Relaxed point defects in SiTeS (P21/c)

Each is one defect in a periodic cell, named by the atoms that it adds and removes. Nearby atoms may have rearranged, and its site needn't be the most stable one. Unless it was free, the lattice is the bulk crystal's, which may come from another functional.

Bi in place of one Si atom (BiS16Si15Te16, charge +1), loosely relaxed in r2SCAN+rVV10:
48
Lattice="5.2319 -7.6883 5.7014 5.2319 7.6883 5.7014 -4.3938 0 12.5922" pbc="T T T"
Te 0.877 0.872 3.362
Te 3.224 4.576 5.545
Te 3.363 -3.081 5.588
S 3.853 0.902 5.635
Bi 5.759 -6.155 6.282
S -1.02 -1.037 6.343
Si 5.828 0.997 6.476
Si -1.64 0.885 7.093
Si 3.418 4.784 8.037
Si 3.466 -2.891 8.102
Te 2.061 -0.903 8.694
S 2.774 -4.786 8.835
S 2.669 2.928 8.822
S 5.451 -2.935 8.919
S 5.397 4.723 8.866
Te 5.927 0.8 8.975
Te -1.195 0.879 9.581
Si 4.665 2.853 9.618
Si 4.756 -4.83 9.668
Si 9.647 -0.996 10.608
Si 2.332 -1.034 11.198
S 8.634 0.759 11.227
Te 1.052 -3.086 11.874
S 4.348 -0.925 11.951
Te 1.283 4.332 11.965
S 1.608 0.803 12.055
Te 4.851 3.006 12.143
Te 4.944 -4.806 12.167
S -3.225 -0.889 12.516
Si 3.62 0.905 12.794
Si 1.429 -2.806 14.355
Te 7.334 -0.849 14.388
Si 1.308 4.748 14.543
S 3.536 -2.725 14.805
Te -0.027 -0.88 15.005
S 3.317 4.769 15.246
Te 3.953 0.843 15.3
S 0.662 2.87 15.321
S 0.967 -4.636 15.389
Si 3.069 -4.554 15.792
Si 2.686 2.868 16.05
Si 7.489 -0.973 16.877
Si 0.209 -0.979 17.513
S 6.796 0.846 17.745
Te 3.715 -4.095 18.204
S 2.186 -0.865 18.323
Te 2.873 2.991 18.56
Te 5.101 -0.951 20.651

Bi in place of one Si atom (BiS16Si15Te16, charge -1), loosely relaxed in r2SCAN+rVV10:
48
Lattice="5.2319 -7.6883 5.7014 5.2319 7.6883 5.7014 -4.3938 0 12.5922" pbc="T T T"
Te 1.086 0.952 3.491
Te 3.334 -3.058 5.645
S 3.834 0.879 5.605
Te 3.29 4.339 5.557
S -0.729 -0.934 6.396
Bi 5.211 -6.141 6.539
Si -1.472 0.943 7.132
Si 3.529 4.74 8.018
Si 3.581 -2.894 8.171
Te 2.169 -0.912 8.749
Te 6.121 0.842 8.801
S 5.548 4.722 8.772
S 2.975 -4.81 8.928
S 2.839 2.909 8.915
S 5.558 -2.874 8.98
Te -1.288 0.87 9.637
Si 4.875 2.862 9.587
Si 4.96 -4.779 9.829
Si 9.35 -1.058 10.608
Si 2.533 6.672 11.237
Si 2.422 -0.979 11.257
S 8.051 0.402 11.313
Te 1.118 4.694 11.801
Te 1.051 -2.995 11.857
S 4.433 -0.944 12.001
S 1.771 0.928 11.989
Te 5.117 2.985 12.102
Te 4.998 -4.629 12.331
S -3.562 -0.761 12.577
Si 3.784 0.967 12.736
Si 1.217 4.817 14.331
Si 1.301 -2.893 14.377
Te 7.573 -0.835 14.428
Te -0.152 -0.939 14.965
S 3.32 -2.803 15.059
S 0.65 2.887 15.103
S 3.23 4.861 15.097
Te 4.028 0.954 15.24
S 0.737 -4.763 15.254
Si 2.645 2.949 15.865
Si 2.776 -4.682 15.975
Si 0.172 -0.994 17.462
S 7.03 0.87 17.673
S 2.179 -0.879 18.17
Te 3.227 -4.588 18.39
Te 2.854 3.025 18.37
Si 1.459 1.006 18.923
Te 4.97 -0.967 20.655

Bi in place of one Si atom (BiS16Si15Te16, atomic moments summing to 0.6 μB), loosely relaxed in r2SCAN+rVV10:
48
Lattice="5.2319 -7.6883 5.7014 5.2319 7.6883 5.7014 -4.3938 0 12.5922" pbc="T T T"
Te 1.04 0.927 3.52
Te 3.231 4.444 5.518
Te 3.321 -3.031 5.646
S 3.917 0.903 5.632
S -0.768 -0.93 6.398
Bi 5.273 -6.103 6.567
Si -1.502 0.955 7.134
Si 3.56 4.717 7.991
Si 3.555 -2.916 8.172
Te 2.173 -0.913 8.757
S 5.576 4.653 8.769
S 2.927 -4.817 8.94
S 5.548 -2.937 8.946
Te 5.94 0.661 8.891
S 2.845 2.879 8.859
Te -1.31 0.851 9.641
Si 4.841 2.842 9.63
Si 4.911 -4.805 9.843
Si 9.348 -0.983 10.523
S 8.121 0.676 11.003
Si 2.517 6.709 11.204
Si 2.422 -0.986 11.267
Te 1.142 4.685 11.789
Te 1.059 -2.997 11.879
S 4.433 -0.939 12.024
S 1.758 0.916 12.003
Te 5.086 2.996 12.13
Te 4.983 -4.626 12.338
S -3.615 -0.752 12.612
Si 3.762 0.962 12.767
Si 1.256 4.796 14.327
Si 1.324 -2.871 14.392
Te 7.58 -0.872 14.378
Te -0.113 -0.907 14.981
S 3.351 -2.804 15.071
S 0.661 2.881 15.107
S 3.248 4.836 15.138
S 0.743 -4.73 15.286
Te 4.02 0.928 15.269
Si 2.647 2.924 15.899
Si 2.79 -4.682 15.964
Si 0.201 -0.991 17.479
S 7.009 0.896 17.642
S 2.213 -0.931 18.207
Te 3.256 -4.585 18.397
Te 2.864 3.014 18.425
Si 1.537 0.962 18.952
Te 5.023 -0.947 20.589
